Relaxed structures from a DFT study of interstitial Cl in GaAl7N8 (Cm)

They can include metastable forms and reference structures, such as a clean host or a free molecule. Learned potentials proposed many of the starting structures, and made any amorphous part.

A periodic cell (Al56ClGa8N64, charge -1), relaxed in r2SCAN:
129
Lattice="-10.0192 -6.2314 0.0014 10.0192 -6.2314 -0.0014 -0.0004 -6.2314 10.7936" pbc="T T T"
Ga -0.046 -12.446 0.043
Al -0.014 -9.347 0.024
N 3.058 -9.347 0.018
Ga 5.003 -9.347 0.05
N -1.981 -6.271 0.044
N 3.064 -6.258 -0.001
N -6.955 -6.205 0.001
Ga -0.045 -6.248 0.043
N 8.038 -6.192 0.043
N -1.91 -3.115 0.028
Al 0.004 -3.115 0.027
N -4.485 -7.627 0.703
N 5.533 -4.835 0.702
N 0.643 -10.864 0.929
Al 2.508 -10.903 0.924
Al -7.498 -7.788 0.915
N 0.643 -7.829 0.929
Al 2.508 -7.791 0.924
N 5.622 -7.77 0.938
Al 7.523 -7.765 0.927
N -4.397 -4.692 0.94
Al -2.496 -4.697 0.928
Al 2.521 -4.674 0.914
N 0.619 -4.645 0.945
N 0.618 -1.585 0.944
Al -2.619 -10.763 1.006
Al -2.619 -7.93 1.006
N -3.68 -9.347 2.207
Al -4.901 -7.831 2.496
Al 5.118 -4.633 2.495
N -1.739 -10.994 2.724
Al 0.092 -10.938 2.713
N 3.129 -10.922 2.721
Al -10.005 -7.798 2.725
N -6.845 -7.818 2.698
Al 0.092 -7.757 2.713
N 3.128 -7.773 2.721
Al 5.03 -7.763 2.718
N 8.129 -7.804 2.727
N -1.739 -7.701 2.725
Al -4.989 -4.7 2.719
N -1.89 -4.659 2.728
Al 0.014 -4.665 2.724
N 3.174 -4.646 2.697
Al -2.323 -9.347 3.454
N -4.36 -6.293 3.541
N 5.659 -6.17 3.54
Al -2.455 -12.454 3.606
N 0.649 -12.497 3.633
Al 2.546 -12.502 3.603
Al -7.466 -9.347 3.648
N 0.664 -9.348 3.578
Al 2.551 -9.347 3.615
N 5.603 -9.347 3.605
Al 7.509 -9.347 3.611
Al -2.455 -6.241 3.606
N 0.649 -6.197 3.633
Al 2.546 -6.192 3.603
N 0.646 -3.116 3.594
Cl -4.724 -9.347 4.249
Ga -0.016 -15.578 5.421
N 3.047 -12.481 5.42
Ga -5.016 -12.417 5.394
N -1.928 -12.449 5.424
Al -0.023 -12.446 5.408
N -1.972 -9.348 5.371
Ga -0.013 -9.347 5.402
N 3.112 -9.347 5.417
Al 5.017 -9.347 5.407
N 8.046 -9.347 5.417
Ga -5.015 -6.277 5.394
N -1.929 -6.246 5.424
Al -0.023 -6.248 5.408
N 3.047 -6.213 5.42
N -7.121 -9.347 5.574
Al -5.348 -9.347 6.161
Al -2.52 -14.009 6.319
Al -2.531 -10.889 6.327
N 0.607 -10.934 6.338
Al 2.503 -10.901 6.31
N 5.604 -10.893 6.306
Al 7.499 -10.917 6.317
Al -2.531 -7.805 6.327
N 0.607 -7.76 6.338
Al 2.503 -7.792 6.31
N 5.604 -7.8 6.305
N 0.531 -13.962 6.362
Al 2.392 -13.972 6.368
Al -7.628 -10.953 6.369
N 0.531 -4.731 6.361
N -4.426 -10.919 6.491
N -4.426 -7.774 6.491
N -1.935 -14.015 8.112
Al -0.052 -14.016 8.14
N 3.09 -14.024 8.135
N -6.93 -10.902 8.137
N -1.915 -10.908 8.124
Al -0.021 -10.904 8.118
N 3.092 -10.911 8.107
Al 5 -10.908 8.094
N 8.084 -10.911 8.11
Al 9.967 -10.91 8.138
N -1.915 -7.787 8.125
Al -0.021 -7.789 8.118
N 3.092 -7.783 8.108
Al 5 -7.786 8.094
Al 4.995 -13.963 8.223
Al -5.024 -10.963 8.224
N 5.614 -9.347 8.913
Al -2.515 -15.579 9.008
N 0.577 -15.578 9.006
Al 2.464 -15.578 9.027
Al -7.55 -12.471 9.019
N -4.422 -12.478 9.002
Al -2.524 -12.477 9.04
N 0.586 -12.461 8.981
Al 2.469 -12.454 9.017
N 5.597 -12.447 9.001
Al 7.495 -12.448 9.039
N -4.416 -9.347 8.992
Al -2.496 -9.347 9.022
N 0.579 -9.347 9.009
Al 2.483 -9.347 8.998
N 0.586 -6.233 8.982
Al 4.954 -12.551 10.741
Al -5.065 -12.374 10.743
N -1.882 -15.578 10.759
N 3.032 -9.347 10.784
Ga 5.007 -9.347 10.768

A periodic cell (Al28ClGa4N32, charge -1), relaxed in r2SCAN:
65
Lattice="-5.0094 -6.2314 -5.3961 5.0094 -6.2314 5.3961 -5.0098 -6.2314 5.3975" pbc="T T T"
Al -5.009 -7.766 -2.731
Al -2.435 -9.329 -1.988
N -4.376 -9.327 -1.913
N -4.525 -6.156 -1.836
Al -2.634 -6.046 -1.768
Ga -5.041 -9.328 -0.1
N -1.946 -9.329 -0.084
N -6.993 -9.328 -0.042
N -1.941 -6.101 -0.047
N -1.914 -3.096 -0.033
Al -2.527 -10.971 0.676
Al -2.526 -7.686 0.672
Al -7.571 -10.894 0.841
N -4.432 -10.915 0.832
N -4.432 -7.742 0.832
N 0.565 -10.857 0.86
N 0.565 -7.798 0.861
Al -2.482 -4.637 0.922
N 0.63 -4.607 0.884
N 0.63 -1.587 0.884
N -1.972 -10.94 2.458
N -1.972 -7.716 2.454
Al -5.161 -14.079 2.621
Al -5.135 -10.951 2.6
N -7.008 -10.854 2.627
Al -0.084 -10.857 2.631
Al -0.084 -7.8 2.631
Al -5.134 -7.708 2.602
N -1.896 -14.012 2.704
Al 0.001 -4.658 2.667
N -1.896 -4.643 2.704
Al -2.849 -9.328 2.772
N -7.021 -13.757 2.903
N -4.624 -9.33 3.39
N -4.424 -12.453 3.476
Al -2.54 -12.422 3.527
N -4.427 -6.203 3.478
Al -2.542 -6.234 3.524
N -4.432 -15.558 3.584
Al -2.55 -15.559 3.567
N 0.549 -9.329 3.563
Al 2.469 -9.328 3.553
Al 2.374 -6.383 3.629
N 0.483 -6.269 3.561
Cl -2.238 -9.326 4.706
Al -5.048 -15.559 5.342
Ga -5.008 -12.417 5.314
Al -4.998 -9.329 5.311
N 3.066 -6.323 5.349
Ga -5.01 -6.24 5.318
N -1.947 -12.399 5.379
Al -0.051 -12.422 5.355
N -1.951 -6.258 5.376
Al -0.054 -6.235 5.355
Ga 0.082 -9.329 5.522
Al -2.563 -13.995 6.236
N 0.674 -10.991 6.298
Al 2.526 -7.787 6.319
N 0.673 -7.666 6.296
Al -2.47 -10.904 6.492
Al -2.47 -7.752 6.491
N -1.397 -9.33 6.891
N -1.997 -14.035 8.022
Al -0.152 -10.805 8.017
N -2.013 -11.133 8.301

A periodic cell (Al28ClGa4N32, charge -1), relaxed in r2SCAN:
65
Lattice="-5.0094 -6.2314 -5.3961 5.0094 -6.2314 5.3961 -5.0098 -6.2314 5.3975" pbc="T T T"
Ga -5.043 -6.285 -5.332
Al -4.952 -7.836 -2.68
N -3.841 -9.116 -1.865
Al -1.963 -9.234 -1.779
N -4.432 -6.244 -1.825
Al -2.531 -6.215 -1.841
Cl -5.887 -10.521 -1.552
Ga -4.46 -9.347 -0.086
Al -5.062 -6.298 -0.067
N -1.987 -6.178 -0.033
Ga -0.031 -6.142 0.015
N -1.929 -3.136 -0.021
Al -0.001 -3.139 0.012
N -1.941 -12.493 0.065
N -1.815 -9.333 0.127
Al -2.726 -4.66 0.796
Al -7.613 -10.917 0.914
N -4.313 -10.94 0.949
N -4.351 -7.744 0.922
Al -2.405 -7.735 0.935
N 0.726 -4.609 0.904
N 0.591 -1.634 0.934
N 0.52 -10.964 0.989
Al -2.4 -10.919 0.956
N 0.494 -7.676 0.984
N -6.831 -13.865 2.61
Al -5.012 -13.897 2.635
N -2.912 -4.676 2.578
N -1.915 -14.075 2.72
N -6.914 -10.892 2.678
Al -5.013 -10.895 2.685
Al -0.029 -10.907 2.744
Al -5.036 -7.859 2.672
Al -0.003 -7.704 2.743
Al 0.963 -4.602 2.746
N -1.905 -10.896 2.769
N -1.916 -7.716 2.754
N 0.609 -9.316 3.512
Al -2.79 -15.566 3.569
N -4.79 -15.492 3.577
Al -2.499 -12.488 3.592
N -4.377 -12.422 3.569
N -4.427 -9.367 3.596
Al 2.499 -9.353 3.56
Al -2.534 -9.312 3.589
N -4.592 -6.345 3.616
N 0.826 -6.294 3.633
Al 2.699 -6.336 3.638
Al -2.678 -6.204 3.605
Ga -0.055 -9.265 5.323
N -2.622 -15.551 5.413
N -1.928 -12.533 5.369
N -1.977 -9.287 5.366
N -1.963 -6.237 5.396
Al 0.014 -6.185 5.351
Al -4.801 -15.55 5.497
N 0.36 -10.931 6.102
Al -2.347 -10.911 6.192
Al -2.628 -13.995 6.316
Al -2.535 -7.77 6.303
Al 2.508 -7.821 6.311
N 0.627 -7.734 6.282
N -1.886 -14.085 8.042
Al 0.174 -10.951 8.014
N -1.953 -10.953 8.065

A periodic cell (Al56ClGa8N64, charge -1), relaxed in r2SCAN:
129
Lattice="-10.0192 -6.2314 0.0014 10.0192 -6.2314 -0.0014 -0.0004 -6.2314 10.7936" pbc="T T T"
N -1.885 -9.337 0.013
Al 0.032 -9.346 0.002
Ga -9.997 -6.23 0.004
N -1.945 -6.198 0
Ga 0.005 -6.197 0.035
N 8.079 -6.236 0.01
N -1.89 -3.148 0.004
Al 0.017 -3.142 0.032
N -4.619 -4.702 0.7
Al -2.72 -4.666 0.813
Al 2.649 -4.676 0.784
Al -2.472 -10.899 0.914
N 0.644 -10.871 0.919
Al 2.567 -10.909 0.902
Al -7.514 -7.794 0.894
Al -2.463 -7.758 0.918
N 0.618 -7.807 0.92
Al 2.509 -7.778 0.893
N 5.669 -7.769 0.911
Al 7.56 -7.824 0.919
N -4.357 -7.733 0.906
N 5.633 -4.703 0.924
N 0.772 -4.637 0.901
N 0.616 -1.601 0.927
N 3.187 -7.828 2.639
N -6.841 -7.747 2.643
N -2.98 -4.654 2.573
Al -4.98 -10.904 2.701
N -1.878 -10.899 2.707
Al 0.037 -10.902 2.699
N 3.169 -10.907 2.684
Al -9.958 -7.797 2.73
Al -4.983 -7.784 2.678
N -1.869 -7.751 2.72
Al 0.064 -7.786 2.719
Al 5.046 -7.79 2.683
N 8.155 -7.825 2.723
Al -4.844 -4.672 2.658
N 3.061 -4.677 2.702
Al 0.981 -4.674 2.751
Cl -0.899 -4.683 3.549
Al -2.456 -12.475 3.599
N 0.627 -12.444 3.596
Al 2.558 -12.437 3.575
N -4.413 -9.359 3.591
N 0.664 -9.363 3.554
Al 2.588 -9.37 3.582
Al 7.372 -9.359 3.593
Al -2.482 -9.327 3.591
N 0.91 -6.41 3.644
Al -2.633 -6.203 3.588
N 5.644 -6.214 3.553
N 0.927 -2.945 3.627
Al -7.281 -9.21 3.67
N 5.473 -9.236 3.69
Al 2.716 -6.374 3.66
N -4.518 -6.334 3.65
Al 0.023 -6.21 5.347
Ga -4.928 -12.465 5.431
N -1.88 -12.461 5.403
Al 0.036 -12.456 5.396
N 3.024 -12.459 5.414
Ga 4.976 -12.475 5.44
Ga -9.995 -9.328 5.379
Al -4.927 -9.34 5.431
N -1.939 -9.341 5.394
Ga 0.026 -9.329 5.385
N 3.078 -9.342 5.423
Al 4.982 -9.327 5.438
N 8.049 -9.317 5.43
N -1.931 -6.26 5.435
N 3.158 -6.236 5.449
N -6.812 -9.334 5.459
Al -2.483 -14.012 6.324
N 0.628 -13.973 6.343
Al 2.516 -14.017 6.318
Al -7.466 -10.899 6.306
N -4.335 -10.869 6.335
Al -2.451 -10.903 6.31
N 0.607 -10.925 6.334
Al 2.496 -10.896 6.313
N 5.614 -10.866 6.333
Al 7.514 -10.908 6.309
Al -2.486 -7.786 6.326
Al 2.505 -7.787 6.312
N 5.651 -7.822 6.349
N 0.617 -7.737 6.328
N 0.661 -4.697 6.31
N -4.369 -7.819 6.35
N -1.876 -14.004 8.116
Al 0.014 -14.005 8.111
N 3.125 -14.02 8.102
N -6.888 -10.899 8.105
Al -4.984 -10.902 8.103
N -1.879 -10.908 8.109
Al 0.017 -10.903 8.115
N 3.123 -10.899 8.105
Al 5.028 -10.902 8.104
N 8.138 -10.906 8.104
Al -4.991 -7.784 8.097
N -1.877 -7.793 8.118
Al 0.012 -7.787 8.101
N 3.119 -7.794 8.096
Al 5.022 -7.797 8.094
Al 0.015 -4.672 8.075
N -4.367 -9.329 8.929
N 0.621 -6.225 8.948
Al -2.457 -15.572 8.996
N 0.591 -15.577 8.983
Al 2.487 -15.576 8.974
Al -7.51 -12.463 8.977
N -4.405 -12.482 8.963
Al -2.503 -12.461 8.994
N 0.643 -12.454 8.981
Al 2.537 -12.467 8.987
N 5.633 -12.458 8.99
Al 7.537 -12.464 8.993
Al -2.474 -9.345 8.998
N 0.607 -9.344 9.013
Al 2.508 -9.338 8.981
N 5.665 -9.348 8.952
Ga 4.944 -15.531 10.728
Al -5.073 -12.497 10.726
Ga -4.952 -15.554 10.783
N 3.004 -15.55 10.762
N -6.962 -12.496 10.763
N 3.177 -12.487 10.769
Al 5.077 -12.481 10.785
N 3.12 -9.322 10.763

A periodic cell (Al56ClGa8N64, charge +1), relaxed in r2SCAN:
129
Lattice="-10.0192 -6.2314 0.0014 10.0192 -6.2314 -0.0014 -0.0004 -6.2314 10.7936" pbc="T T T"
Ga 0.007 -12.428 0.021
N 2.973 -9.347 0.022
N -1.966 -6.266 0.012
Ga 0.008 -6.265 0.021
N 8.053 -6.196 0.011
Ga -4.991 -3.115 0.011
N -1.922 -3.115 0.003
Al -0.006 -3.115 0.003
N 3.017 -3.116 -0.001
Ga 4.968 -3.115 0.005
N -2.546 -9.347 0.122
Al 1.004 -9.347 0.067
Al -7.528 -7.799 0.913
N 5.601 -7.752 0.922
Al 7.518 -7.789 0.902
N -4.419 -4.71 0.923
Al -2.501 -4.673 0.903
Al 2.491 -4.663 0.912
N 0.595 -4.646 0.922
N 0.595 -1.584 0.921
Al -2.656 -10.995 1.004
Al 2.653 -11.033 0.999
N 0.786 -10.936 0.994
N 0.787 -7.756 0.994
N -4.512 -7.727 0.963
Al -2.656 -7.698 1.004
Al 2.653 -7.661 0.999
N 5.508 -4.735 0.962
Al -0.003 -14.017 2.703
N -1.883 -10.9 2.7
Al 0.027 -10.899 2.705
N -6.949 -7.786 2.72
Al -5.062 -7.786 2.738
N -1.883 -7.795 2.7
Al 0.028 -7.794 2.705
Al 5.057 -7.781 2.736
N 8.111 -7.785 2.694
Al -4.962 -4.683 2.737
N -1.908 -4.678 2.696
Al -0.003 -4.677 2.704
N 3.071 -4.677 2.718
Al 4.958 -4.677 2.736
N 3.173 -10.92 2.765
N 3.173 -7.774 2.765
Al -2.474 -12.457 3.61
N 0.586 -12.461 3.609
Al 2.484 -12.468 3.621
Al -7.53 -9.347 3.614
N -4.426 -9.347 3.598
Al -2.517 -9.347 3.594
N 0.645 -9.347 3.566
Al 2.543 -9.347 3.618
N 5.625 -9.347 3.608
Al 7.52 -9.347 3.589
N -4.367 -6.25 3.571
Al -2.474 -6.237 3.61
N 0.585 -6.233 3.609
Al 2.484 -6.226 3.621
N 5.652 -6.214 3.57
N 0.601 -3.115 3.563
N -1.899 -12.459 5.397
Al 0.001 -12.463 5.403
N 3.052 -12.462 5.404
N -6.911 -9.347 5.407
Al -5 -9.347 5.403
N -1.953 -9.347 5.391
Ga -0.003 -9.346 5.398
N 3.1 -9.347 5.415
Al 5.004 -9.347 5.4
N 8.057 -9.347 5.387
Ga 10.009 -9.346 5.398
Ga -5.015 -6.236 5.397
N -1.899 -6.235 5.398
Al 0.001 -6.23 5.403
N 3.052 -6.232 5.404
Ga 5.004 -6.226 5.395
Al -2.518 -14.007 6.27
N 0.618 -13.987 6.316
Al 2.511 -14.019 6.297
Al -7.508 -10.907 6.298
N -4.378 -10.872 6.312
Al -2.49 -10.907 6.3
N 0.598 -10.939 6.326
Al 2.487 -10.903 6.302
N 5.609 -10.875 6.315
Al 7.501 -10.918 6.269
N -4.378 -7.821 6.312
Al -2.49 -7.787 6.3
N 0.598 -7.754 6.327
Al 2.487 -7.791 6.302
N 5.609 -7.818 6.314
N 0.618 -4.706 6.316
N -1.926 -14.028 8.057
Al 0.013 -14.032 8.085
N 3.171 -13.986 8.073
Al -10.006 -10.893 8.087
N -6.849 -10.941 8.074
Al -4.965 -10.928 8.083
N -1.911 -10.915 8.107
Al -0.007 -10.911 8.107
N 3.062 -10.912 8.094
Al 4.943 -10.925 8.071
N 8.094 -10.898 8.056
Al -4.965 -7.766 8.083
N -1.912 -7.779 8.107
Al -0.007 -7.782 8.108
N 3.062 -7.783 8.094
Al 4.943 -7.769 8.071
Al -2.708 -15.578 8.807
N 0.818 -15.578 8.902
Al 2.68 -15.579 8.872
N 5.478 -9.347 8.907
Al -7.518 -12.458 8.99
N -4.41 -12.483 8.993
Al -2.511 -12.484 8.985
N 0.603 -12.484 8.968
Al 2.501 -12.468 8.988
N 5.609 -12.443 8.991
Al 7.508 -12.441 8.984
N -4.411 -9.347 8.964
Al -2.492 -9.347 8.993
N 0.571 -9.347 8.998
Al 2.476 -9.347 8.989
N 0.603 -6.209 8.969
Cl -1.016 -15.577 10.223
N -6.9 -12.497 10.775
Al -5.02 -12.47 10.775
Al 4.999 -12.455 10.774
N 3.12 -12.429 10.773

A periodic cell (Al56ClGa8N64, atomic moments summing to 0.8 μB), relaxed in r2SCAN:
129
Lattice="-10.0192 -6.2314 0.0014 10.0192 -6.2314 -0.0014 -0.0004 -6.2314 10.7936" pbc="T T T"
N -1.904 -9.354 0.014
Al 0.004 -9.352 0.009
N 3.052 -9.35 0.004
Ga 5.003 -9.348 0.013
N -6.909 -6.229 0.006
Al -5.01 -6.233 0.006
N -1.957 -6.237 0.001
N 3.114 -6.234 0
Al 5.011 -6.235 0.003
N 8.063 -6.232 0
N -1.9 -3.118 0.012
Al 0.012 -3.116 0.003
Ga 0.001 -0.003 -0.001
Al -2.522 -10.908 0.903
N 0.613 -10.884 0.919
Al 2.51 -10.909 0.913
Al -7.492 -7.788 0.898
N -4.408 -7.762 0.922
Al -2.519 -7.796 0.901
N 0.601 -7.815 0.908
Al 2.494 -7.784 0.895
N 5.626 -7.752 0.925
Al 7.519 -7.787 0.901
N -4.391 -4.716 0.917
Al -2.498 -4.683 0.899
Al 2.528 -4.678 0.895
N 5.609 -4.709 0.923
N 0.641 -4.641 0.906
N 0.641 -1.593 0.907
N -1.949 -10.924 2.69
Al -0.063 -10.925 2.67
N 3.122 -10.877 2.716
Al 5.045 -10.883 2.704
Al -9.957 -7.764 2.681
N -6.91 -7.779 2.706
Al -5.004 -7.788 2.706
N -1.947 -7.783 2.689
Al -0.059 -7.773 2.666
N 3.078 -7.809 2.674
Al 5.018 -7.834 2.714
N 8.203 -7.75 2.664
N -1.811 -4.727 2.66
Al 0.063 -4.703 2.678
N 3.106 -4.682 2.701
Al 5.012 -4.69 2.71
N 5.882 -9.376 3.447
Al 7.711 -9.357 3.441
Al 2.329 -9.363 3.546
N 0.446 -9.349 3.458
Al -2.508 -12.478 3.588
N 0.619 -12.445 3.59
Al 2.519 -12.438 3.599
N -4.427 -9.353 3.599
Al -2.512 -9.353 3.592
Al -7.488 -9.348 3.597
N 0.603 -6.251 3.593
Al 2.506 -6.251 3.594
N 5.614 -6.262 3.574
N -4.396 -6.221 3.565
Al -2.501 -6.229 3.584
N 0.614 -3.117 3.557
Cl 4.018 -8.834 5.09
Al -0.01 -12.475 5.368
N -1.878 -12.436 5.36
N 3.051 -12.449 5.414
Ga 5.021 -12.425 5.41
Ga -10.002 -9.35 5.395
N -1.977 -9.35 5.396
Ga 0.001 -9.352 5.401
N -6.921 -9.345 5.4
Al -5.003 -9.345 5.4
Al 6.001 -9.329 5.383
N 7.998 -9.349 5.395
N -1.898 -6.254 5.369
Ga 5.018 -6.259 5.432
Al -0.015 -6.222 5.377
N 3.017 -6.229 5.418
N 2.082 -9.449 5.453
N 0.596 -13.999 6.316
Al 2.513 -14.029 6.301
Al -7.519 -10.897 6.305
N -4.401 -10.867 6.323
Al -2.498 -10.902 6.305
N -4.403 -7.811 6.317
Al -2.499 -7.799 6.304
Al 2.329 -7.768 6.343
N 0.586 -4.694 6.319
Al -2.314 -13.902 6.391
N 0.446 -11.037 6.396
Al 2.329 -11.005 6.375
Al 7.647 -11.016 6.374
N 5.779 -10.91 6.352
N 0.45 -7.677 6.381
N 5.883 -7.711 6.421
Al -4.978 -14.026 8.082
Al 0.065 -14.017 8.136
N 3.103 -14.024 8.096
Al 5.01 -14.016 8.096
Al -9.975 -10.916 8.129
N -6.914 -10.908 8.097
Al -5.008 -10.909 8.1
N -1.951 -10.912 8.127
Al -0.064 -10.921 8.149
N 3.121 -10.901 8.077
Al 5.03 -10.89 8.071
N 8.175 -10.921 8.146
N -1.95 -7.788 8.124
Al -0.06 -7.778 8.137
N 3.119 -7.805 8.067
N -1.81 -14.012 8.169
Al -2.464 -15.579 9.008
N 0.622 -15.587 9.01
Al 2.517 -15.586 8.999
Al -7.483 -12.477 8.995
N -4.43 -12.469 9.008
Al -2.53 -12.469 9.012
N 0.65 -12.451 8.977
Al 2.54 -12.456 9.003
N 5.59 -12.451 8.994
Al 7.488 -12.465 9.011
N -4.413 -9.345 8.966
Al -2.526 -9.349 9.014
N 0.577 -9.348 8.992
Al 2.489 -9.349 8.972
N 5.657 -9.348 8.951
N 0.641 -6.245 8.973
Ga -0.004 -12.462 10.792
Ga 5.009 -9.351 10.781
N 3.059 -9.348 10.774

A periodic cell (Al56ClGa8N64, atomic moments summing to 0.8 μB), relaxed in r2SCAN:
129
Lattice="-10.0192 -6.2314 0.0014 10.0192 -6.2314 -0.0014 -0.0004 -6.2314 10.7936" pbc="T T T"
Ga -4.981 -9.348 0.004
N -1.918 -9.349 0.008
Al 0.002 -9.35 0.006
N 3.009 -9.349 0
Ga 4.971 -9.348 0.007
N 8.05 -6.268 0.019
N -1.972 -6.201 0.022
Ga 0.012 -6.194 0.032
Al 1.034 -3.121 0.015
N 3.003 -3.117 0.003
Ga 0.013 -0.042 0.03
Cl -1.006 -3.169 0.221
Al -2.5 -10.912 0.909
N 0.597 -10.878 0.927
Al 2.501 -10.903 0.911
N -4.417 -7.763 0.927
Al -2.5 -7.785 0.911
N 0.597 -7.822 0.928
Al 2.5 -7.794 0.91
Al 7.323 -7.757 0.935
Al -2.692 -4.701 0.935
N 5.6 -4.704 0.923
Al -7.328 -7.663 0.993
N 5.443 -7.671 1.001
N -4.571 -4.79 0.999
N 0.879 -4.763 1.005
Al 2.705 -4.802 0.992
N 0.862 -1.486 0.994
Al -4.947 -10.916 2.746
N -1.91 -10.911 2.705
Al -0.004 -10.913 2.707
N 3.051 -10.913 2.731
Al -4.951 -7.784 2.744
N -1.909 -7.79 2.707
Al -0.004 -7.786 2.708
N 3.05 -7.786 2.731
N 8.112 -7.799 2.672
N -1.911 -4.67 2.68
Al 0.019 -4.671 2.674
Al 0.019 -1.569 2.671
Al 4.942 -10.922 2.752
N -6.831 -7.779 2.771
Al 4.941 -7.777 2.753
N 3.194 -4.689 2.772
N 0.642 -3.119 3.548
Al -2.478 -12.481 3.608
N 0.572 -12.476 3.613
Al 2.473 -12.469 3.617
Al -7.475 -9.351 3.61
N 0.589 -9.35 3.576
N -4.385 -9.35 3.621
Al -2.493 -9.35 3.609
Al 2.478 -9.35 3.618
N 5.576 -9.349 3.603
Al 7.49 -9.349 3.579
N -4.371 -6.22 3.588
Al -2.48 -6.22 3.607
N 0.573 -6.225 3.615
Al 2.473 -6.228 3.617
N 5.651 -6.248 3.588
N -1.904 -12.461 5.411
Al -0.006 -12.461 5.41
N 3.044 -12.467 5.401
Ga 5.002 -12.463 5.4
N -6.918 -9.349 5.414
Al -5.007 -9.349 5.413
N -1.961 -9.35 5.412
Ga -0.011 -9.349 5.419
N 3.099 -9.349 5.412
Al 5.011 -9.349 5.405
N 8.059 -9.349 5.382
N -1.906 -6.238 5.411
Al -0.008 -6.236 5.41
N 3.046 -6.232 5.402
Ga 5.003 -6.236 5.402
Ga -0.009 -3.118 5.38
Al -2.492 -14.02 6.301
N 0.59 -13.993 6.321
Al 2.477 -14.025 6.297
Al -7.539 -10.905 6.299
N -4.403 -10.885 6.318
Al -2.507 -10.912 6.313
N 0.609 -10.942 6.336
Al 2.502 -10.913 6.3
N 5.64 -10.872 6.31
Al 7.528 -10.909 6.299
N -4.404 -7.813 6.318
Al -2.508 -7.787 6.312
N 0.61 -7.755 6.335
Al 2.503 -7.785 6.3
N 5.639 -7.827 6.312
N 0.593 -4.705 6.319
Al -4.959 -13.999 8.085
N -1.909 -14.01 8.107
Al -0.004 -14.012 8.108
N 3.045 -14.005 8.084
Al 4.929 -13.997 8.062
N -6.974 -10.924 8.086
Al -5.09 -10.933 8.064
N -1.906 -10.869 8.12
Al 0.014 -10.868 8.128
N 3.178 -10.945 8.067
Al 5.06 -10.93 8.082
N 8.111 -10.92 8.105
N -1.903 -7.827 8.118
Al 0.016 -7.829 8.126
N 3.178 -7.753 8.068
Al -0.003 -4.684 8.106
N -4.604 -9.349 8.835
Al 2.669 -9.349 8.848
Al -2.714 -9.345 8.906
N 0.816 -9.347 8.917
Al -2.482 -15.581 8.997
N 0.574 -15.58 8.995
Al 2.487 -15.58 8.986
Al -7.524 -12.473 8.988
Al 2.495 -12.455 8.986
N 5.616 -12.484 8.988
Al 7.518 -12.492 8.999
N -4.404 -12.445 8.991
Al -2.502 -12.437 9.002
N 0.6 -12.443 8.972
N 5.621 -9.349 8.957
N 0.601 -6.253 8.97
N -3.008 -9.331 10.734
Al -5.021 -12.467 10.775
N 3.13 -12.501 10.754
Al 4.998 -12.461 10.771
N -6.891 -12.431 10.758

A periodic cell (Al28ClGa4N32, atomic moments summing to 0.7 μB), relaxed in r2SCAN:
65
Lattice="-5.0094 -6.2314 -5.3961 5.0094 -6.2314 5.3961 -5.0098 -6.2314 5.3975" pbc="T T T"
Al -4.999 -7.793 -2.682
Al -7.476 -9.417 -1.831
N -4.342 -9.286 -1.802
Al -2.493 -9.291 -1.785
N -4.403 -6.251 -1.793
Al -2.503 -6.251 -1.796
Al -2.495 -3.211 -1.786
N -6.958 -9.405 -0.033
Ga -5.018 -9.356 -0.005
N -1.882 -9.368 -0.001
Al -4.981 -6.25 0.009
N -1.971 -6.251 0.014
N -1.883 -3.136 -0.003
N -6.699 -12.483 0.062
Al -4.789 -12.484 0.141
N -2.185 -12.484 0.113
Ga -0.185 -12.482 0.142
N 0.649 -7.851 0.804
N 0.647 -4.652 0.804
Al -7.463 -10.966 0.887
N 0.629 -10.923 0.92
N -4.422 -7.789 0.946
Al -2.471 -7.813 0.949
N 0.629 -1.578 0.919
N -4.377 -10.882 0.967
Al -2.52 -10.865 0.952
Al -2.47 -4.69 0.953
N -1.611 -7.926 2.64
Al 0.253 -7.94 2.614
N -1.61 -4.582 2.644
Al 0.254 -4.565 2.614
Al -4.994 -14.056 2.719
N -1.884 -14.051 2.719
N -6.884 -14.011 2.702
N -6.885 -10.953 2.701
Al -4.996 -10.912 2.721
N -1.886 -10.916 2.72
Al 0.008 -10.942 2.715
Al -5.203 -7.85 2.682
Cl -3.501 -6.272 3.152
N -4.371 -12.484 3.541
N -4.411 -15.651 3.574
Al -2.478 -12.484 3.584
N 0.666 -9.45 3.596
N -4.417 -9.315 3.573
Al -2.469 -9.319 3.567
Al -1.456 -6.252 3.593
N 0.537 -6.251 3.588
Al 2.56 -6.251 3.582
Al -4.989 -15.63 5.372
Ga -5.031 -12.484 5.368
N -1.875 -12.482 5.382
Ga -0.011 -9.383 5.391
Al -4.991 -9.335 5.372
N -1.952 -9.331 5.365
Al -2.507 -14.062 6.202
Al -2.509 -10.904 6.205
N 0.591 -10.947 6.348
Al 2.49 -7.87 6.348
Al -2.454 -7.769 6.284
N 0.631 -7.856 6.361
N -2.116 -14.141 8.019
N -2.117 -10.822 8.021
Al -0.194 -10.88 8.08
N -0.483 -12.474 9.077
